Relaxed structures: amorphous Zr57La35Hf8 oxide

A learned potential made each cell by melting and quenching, and DFT then relaxed it at 0 K.

A cell of the glass, with its volume free (Hf3La12O64Zr20), relaxed in r2SCAN+rVV10:
99
Lattice="11.1476 0 0 0 11.1476 0 0 0 11.1476" pbc="T T T"
O 0.479 8.158 0
Zr 4.315 5.521 0.051
O 6.354 4.724 0.223
Zr 9.554 8.338 0.318
O 3.54 3.688 0.432
Zr 6.931 11.042 0.4
O 5.288 7.29 0.516
O 4.861 0.122 0.62
O 6.594 2.029 0.731
Zr 0.989 6.275 0.699
O 7.958 7.146 0.663
La 1.167 10.986 0.658
O 0.078 2.041 1.058
O 8.746 0.693 1.305
La 4.285 9.118 1.727
La 8.604 2.872 1.83
O 10.313 9.734 1.76
Zr 6.661 6.215 1.919
La 4.71 2.296 2.046
O 10.499 6.888 1.969
O 2.517 1.345 2.118
O 7.091 9.989 2.132
O 1.389 4.832 2.161
O 2.53 7.213 2.157
O 4.713 5.376 2.292
Zr 1.165 2.822 2.513
O 2.198 10.019 2.579
O 7.871 4.949 2.934
Zr 8.865 10.572 2.984
Zr 2.974 5.585 3.323
O 4.614 11.041 3.308
O 6.281 7.578 3.386
La 0.736 8.538 3.426
O 6.747 1.797 3.541
O 10.462 3.394 3.463
O 3.094 3.526 3.604
La 9.883 5.69 3.873
Zr 2.763 0.255 4.051
O 10.012 9.402 4.332
O 9.533 0.899 4.382
O 1.354 1.774 4.415
O 0.924 6.453 4.498
Zr 6.066 0.355 4.688
O 7.691 10.144 4.886
O 4.131 1.443 5.323
Zr 10.62 2.433 5.316
Zr 6.722 8.086 5.261
O 2.406 9.863 5.287
O 3.232 5.493 5.35
O 8.492 6.912 5.5
O 5.267 9.5 5.591
Zr 2.933 3.274 5.676
O 0.948 3.921 5.825
Zr 9.686 10.53 6.031
O 5.762 6.49 6.119
O 9.363 3.727 6.17
La 7.161 4.534 6.27
Hf 1.344 5.879 6.377
O 0.003 0.75 6.517
O 4.758 3.828 6.537
O 6.539 0.946 6.602
Zr 3.683 9.299 6.859
O 2.504 7.474 7.02
O 10.538 8.964 7.022
Hf 4.201 6.09 7.405
Zr 9.188 7.46 7.449
Zr 5.024 2.014 7.505
O 2.748 2.071 7.465
O 10.915 6.244 7.518
O 7.485 8.704 7.459
O 8.798 0.002 7.744
O 2.527 4.868 7.741
O 4.766 10.973 7.935
O 6.745 3.204 8.097
O 8.047 5.828 8.115
O 4.71 7.969 8.082
Zr 1.257 0.754 8.17
O 2.416 10.173 8.181
Zr 6.898 10.62 8.151
O 0.104 2.377 8.842
La 9.863 4.431 8.893
La 0.952 8.414 8.929
O 4.976 5.493 9.196
O 4.76 2.119 9.507
O 9.555 7.682 9.471
O 0.189 10.665 9.486
O 7.179 0.944 9.616
La 6.62 7.441 9.631
La 2.18 3.505 9.696
La 9.533 0.922 9.909
O 5.98 9.799 9.933
Zr 4.011 11.005 9.918
O 2.333 1.079 10.03
Hf 6.582 3.074 10.107
O 8.618 3.185 10.443
O 2.563 6.199 10.521
O 0.214 4.95 10.559
O 8.511 9.888 10.667
O 2.973 9.622 10.904

A cell of the glass, with its volume free (Hf2La14O67Zr21), relaxed in r2SCAN+rVV10:
104
Lattice="11.3306 0 0 0 11.3306 0 0 0 11.3306" pbc="T T T"
Zr 3.018 0.93 0.287
O 7.069 6.268 0.32
O 1.384 2.287 0.383
O 9.213 9.701 0.539
O 11.196 7.587 0.581
O 3.649 7.252 0.734
Hf 7.685 8.249 0.816
O 11.202 4.496 0.863
O 4.472 3.93 0.952
Zr 4.574 8.964 1.041
Zr 5.21 5.84 1.142
Hf 8.152 0.283 1.157
O 6.643 10.116 1.187
O 10.126 0.769 1.338
O 7.465 2.155 1.563
La 8.856 5.134 1.556
La 1.567 6.271 1.567
O 2.095 11.211 1.757
O 4.192 1.535 1.92
La 0.14 9.854 1.935
O 5.964 7.749 2.106
O 8.785 7.372 2.218
La 0.237 2.64 2.549
Zr 3.665 3.483 2.744
O 6.596 4.893 2.654
O 4.221 9.701 2.848
O 1.86 4.304 2.917
O 4.082 5.641 2.873
O 1.099 8.063 3.23
O 7.755 0.113 3.294
Zr 3.361 0.191 3.405
O 10.11 5.02 3.609
O 9.832 9.655 3.648
O 0.093 0.591 3.782
La 6.766 2.362 3.801
La 6.362 9.481 3.846
O 2.486 2.009 3.921
O 9.179 2.333 4.213
La 10.209 7.4 4.232
Zr 9.56 0.204 4.254
Zr 5.625 5.757 4.285
O 5.181 0.449 4.384
O 4.738 3.776 4.513
O 6.948 7.312 4.808
O 2.326 10.4 4.806
O 3.966 7.225 4.945
Zr 2.161 8.315 5.024
Zr 9.758 3.975 5.335
O 7.506 4.622 5.401
O 1.191 6.261 5.36
O 0.353 3.274 5.565
La 2.451 4.352 5.623
La 1.151 0.921 5.893
O 5.255 9.563 5.941
O 0.297 8.433 6.021
O 9.837 0.056 6.236
O 6.446 1.998 6.275
O 9.893 5.906 6.409
O 9.002 8.431 6.353
Zr 5.163 0.214 6.461
O 5.49 5.758 6.468
O 3.351 1.57 6.619
Zr 7.843 6.815 6.554
Zr 4.72 7.745 6.828
O 2.799 8.43 7.021
O 9.133 3.237 7.142
Zr 6.41 3.855 7.113
Zr 0.409 6.55 7.293
Zr 10.431 9.638 7.263
O 2.184 5.626 7.647
O 0.782 10.785 7.663
O 6.736 11.101 7.668
O 6.64 7.916 7.805
La 8.451 1.126 7.999
O 4.545 3.679 8.07
O 7.599 5.508 8.229
O 4.16 11.068 8.235
Zr 3.459 1.848 8.627
O 0.016 8.132 8.598
O 7.203 2.975 8.771
O 4.385 7.061 8.782
Zr 9.213 4.291 8.936
O 10.986 5.31 8.99
La 2.298 9.667 9.04
O 9.687 10.323 9.022
O 2.226 3.355 9.135
Zr 3.478 5.193 9.189
O 10.531 2.702 9.508
Zr 6.47 6.815 9.592
O 2.094 0.721 9.722
La 5.956 10.641 9.788
O 8.469 7.699 10.219
O 4.645 1.521 10.292
O 5.286 5.251 10.292
La 11.025 0.623 10.37
Zr 0.685 3.965 10.419
Zr 10.328 8.53 10.405
O 7.72 0.733 10.539
O 2.12 5.425 10.673
O 5.916 8.442 10.73
O 8.543 4.195 10.764
O 0.586 9.899 10.795
La 6.427 2.983 10.973
O 3.806 10.329 11.058

A cell of the glass, with its volume free (Hf3La12O64Zr20), relaxed in r2SCAN+rVV10:
99
Lattice="11.1358 0 0 0 11.1358 0 0 0 11.1358" pbc="T T T"
O 1.963 6.368 0.121
Hf 10.84 2.153 0.287
O 9.678 3.823 0.332
O 7.384 4.766 0.346
O 1.319 0.624 0.397
La 6.175 2.588 0.385
O 1.436 3.254 0.488
Zr 11.073 7.013 0.526
O 9.265 0.555 0.641
La 5.867 6.403 0.596
O 10.889 8.969 0.593
Zr 7.751 10.239 0.582
O 4.135 4.65 0.93
O 6.152 8.891 0.949
O 4.023 0.007 1.264
Zr 2.763 1.951 1.418
Zr 4.135 9.186 1.381
O 6.726 0.575 1.616
O 9.248 6.846 1.866
Hf 8.663 4.736 2.019
Zr 2.652 5.583 1.969
O 0.555 5.931 2.17
La 0.512 10.408 2.227
O 10.623 1.685 2.297
O 7.78 2.921 2.337
O 4.163 7.071 2.327
O 2.266 8.912 2.289
O 4.67 2.235 2.41
O 8.782 9.956 2.427
Zr 8.585 1.164 2.697
O 2.4 3.735 2.922
O 6.971 5.626 2.857
O 2.162 1.122 3.146
Zr 5.325 0.368 3.186
Zr 8.874 8.233 3.458
O 4.612 9.639 3.502
O 9.884 4.469 3.615
O 10.933 8.373 3.784
Zr 3.047 8.188 4.021
O 7.154 0.285 4.084
O 2.174 6.314 4.06
La 0.437 2.556 4.227
Zr 3.824 2.95 4.17
Zr 0.033 6.157 4.21
Zr 5.973 6.246 4.498
O 9.296 1.618 4.602
O 7.158 7.935 4.558
O 4.796 4.508 4.83
O 4.837 1.355 4.92
O 9.316 6.659 4.972
O 4.444 7.331 5.273
O 2.474 9.487 5.382
O 8.98 9.522 5.416
O 0.317 4.633 5.616
Zr 8.233 0.323 5.809
O 0.425 0.811 5.844
O 2.567 2.879 5.79
La 8.997 4.253 6.036
La 0.253 9.542 6.092
La 2.585 5.422 6.336
O 6.866 5.822 6.289
O 0.724 7.13 6.304
Zr 8.313 7.662 6.507
La 4.542 9.663 6.577
O 7.78 2.234 6.774
O 6.459 11.052 6.83
La 5.418 2.407 7.123
Zr 1.86 1.358 7.172
O 3.803 0.794 7.493
O 6.633 8.283 7.491
O 9.153 6.026 7.594
O 9.901 8.472 7.697
O 4.534 4.59 7.755
O 3.779 7.614 7.783
O 8.869 11.096 7.842
Zr 5.5 6.384 8.082
Hf 10.991 6.753 8.149
O 1.402 10.686 8.18
O 9.482 3.64 8.348
O 1.682 5.778 8.502
Zr 7.006 10.102 8.648
Zr 8.577 1.849 8.743
O 1.813 2.526 8.686
O 5.074 9.983 8.949
O 7.115 3.189 9.352
O 6.998 6.207 9.367
O 0.763 8.079 9.413
Zr 2.721 7.47 9.527
O 10.35 1.417 9.618
La 10.591 10.127 9.592
Zr 8.524 4.892 9.679
La 3.256 0.086 9.809
La 2.875 4.157 9.907
O 4.392 6.3 9.881
O 7.145 0.574 9.97
O 10.129 6.178 10.081
O 8.289 9.273 10.057
O 3.98 2.142 10.711
O 3.23 8.993 10.729
